Relaxed structures from a DFT study of these cases:
- solid Ru(cod)(C6H4F2) (C6H4F2 has SMILES Fc1ccc(F)cc1); molecular crystal, 4 formula units per primitive cell
- gaseous Ru(cod)(C6H4F2) (C6H4F2 has SMILES Fc1ccc(F)cc1); 4 formula units per primitive cell

They can include metastable forms, forms that only their symmetry keeps from distorting, and reference structures, such as a clean host or a free molecule. Many lattices were held, and may come from another functional.

The crystal (RuC14H16F2), relaxed in rev-vdW-DF2 with the lattice free:
{"group": "P2_12_12_1", "cell": {"a": 6.351, "b": 7.643, "c": 23.888}, "sites": [["C", "4a", 0.0012, 0.1494, 0.2835], ["C", "4a", 0.0073, 0.881, 0.1474], ["C", "4a", 0.0478, 0.6351, 0.6257], ["C", "4a", 0.0611, 0.8549, 0.9237], ["C", "4a", 0.0787, 0.5174, 0.5741], ["C", "4a", 0.112, 0.7412, 0.1736], ["C", "4a", 0.1382, 0.8296, 0.4436], ["C", "4a", 0.139, 0.9963, 0.4797], ["C", "4a", 0.1395, 0.8713, 0.381], ["C", "4a", 0.1702, 0.116, 0.849], ["C", "4a", 0.1849, 0.6606, 0.797], ["C", "4a", 0.2043, 0.2082, 0.268], ["C", "4a", 0.206, 0.4244, 0.3422], ["C", "4a", 0.2354, 0.1514, 0.4493], ["F", "4a", 0.1113, 0.9717, 0.1066], ["F", "4a", 0.1961, 0.8775, 0.725], ["H", "4a", 0.0002, 0.8248, 0.3582], ["H", "4a", 0.0028, 0.2509, 0.0469], ["H", "4a", 0.0242, 0.5311, 0.0092], ["H", "4a", 0.0249, 0.2303, 0.5783], ["H", "4a", 0.0283, 0.6191, 0.7838], ["H", "4a", 0.0481, 0.5905, 0.5351], ["H", "4a", 0.07, 0.5396, 0.2388], ["H", "4a", 0.0836, 0.774, 0.6157], ["H", "4a", 0.1634, 0.5976, 0.6581], ["H", "4a", 0.1802, 0.1569, 0.8048], ["H", "4a", 0.1825, 0.2794, 0.4651], ["H", "4a", 0.2189, 0.4718, 0.8665], ["H", "4a", 0.2215, 0.9738, 0.5199], ["H", "4a", 0.2248, 0.2905, 0.6633], ["H", "4a", 0.2257, 0.2547, 0.954], ["H", "4a", 0.2446, 0.4759, 0.5721], ["Ru", "4a", 0.2004, 0.1401, 0.3598]]}

A free molecule (14 C, 2 F, 16 H and 1 Ru atoms), relaxed in rev-vdW-DF2:
33
pbc="F F F"
H -2.908 -0.613 -0.891
H -2.285 -0.525 -2.531
H -1.119 -1.759 2.314
H -2.502 -2.069 1.257
H -2.759 1.765 -1.179
H -1.382 1.614 -2.277
H -2.932 0.276 0.977
H -2.255 0.263 2.598
H -0.329 -1.647 -1.882
H -0.051 -2.557 0.324
H -0.355 2.534 -0.318
H -0.461 1.602 1.894
H 2.448 -1.99 -1.361
H 2.508 -0.004 2.497
H 2.417 0.288 -2.57
H 2.241 2.261 1.292
F 2.68 -2.3 1.211
F 2.361 2.592 -1.285
C -2.037 -0.289 -1.484
C -1.611 -1.421 1.386
C -1.803 1.223 -1.336
C -2.013 0.055 1.543
C -0.803 -1.086 -1.067
C -0.626 -1.624 0.249
C -0.815 1.54 -0.227
C -0.891 0.988 1.092
C 2.446 -1.051 -0.805
C 2.448 0.066 1.411
C 2.397 0.214 -1.482
C 2.331 1.327 0.734
C 2.563 -1.082 0.606
C 2.402 1.368 -0.679
Ru 0.694 0.04 -0.01

A free molecule (14 C, 2 F, 16 H and 1 Ru atoms), relaxed in rev-vdW-DF2:
33
pbc="F F F"
H -2.892 -0.777 -0.822
H -2.253 -0.891 -2.455
H -1.157 -1.437 2.523
H -2.527 -1.866 1.491
H -2.783 1.545 -1.4
H -1.408 1.282 -2.479
H -2.934 0.424 0.922
H -2.259 0.618 2.533
H -0.294 -1.906 -1.635
H -0.057 -2.484 0.686
H -0.379 2.458 -0.678
H -0.466 1.86 1.648
H 2.343 1.439 -2.221
H 2.491 -2.357 -0.135
H 2.192 2.64 0.054
H 2.574 -1.142 2.137
F 2.591 -1.177 -2.455
F 2.513 1.486 2.367
C -2.021 -0.516 -1.446
C -1.63 -1.215 1.552
C -1.817 1.006 -1.492
C -2.017 0.272 1.515
C -0.78 -1.233 -0.915
C -0.629 -1.572 0.467
C -0.829 1.484 -0.442
C -0.891 1.132 0.944
C 2.366 0.889 -1.28
C 2.477 -1.267 -0.074
C 2.308 1.556 -0.009
C 2.499 -0.595 1.196
C 2.505 -0.508 -1.269
C 2.467 0.809 1.183
Ru 0.696 0.042 -0.012
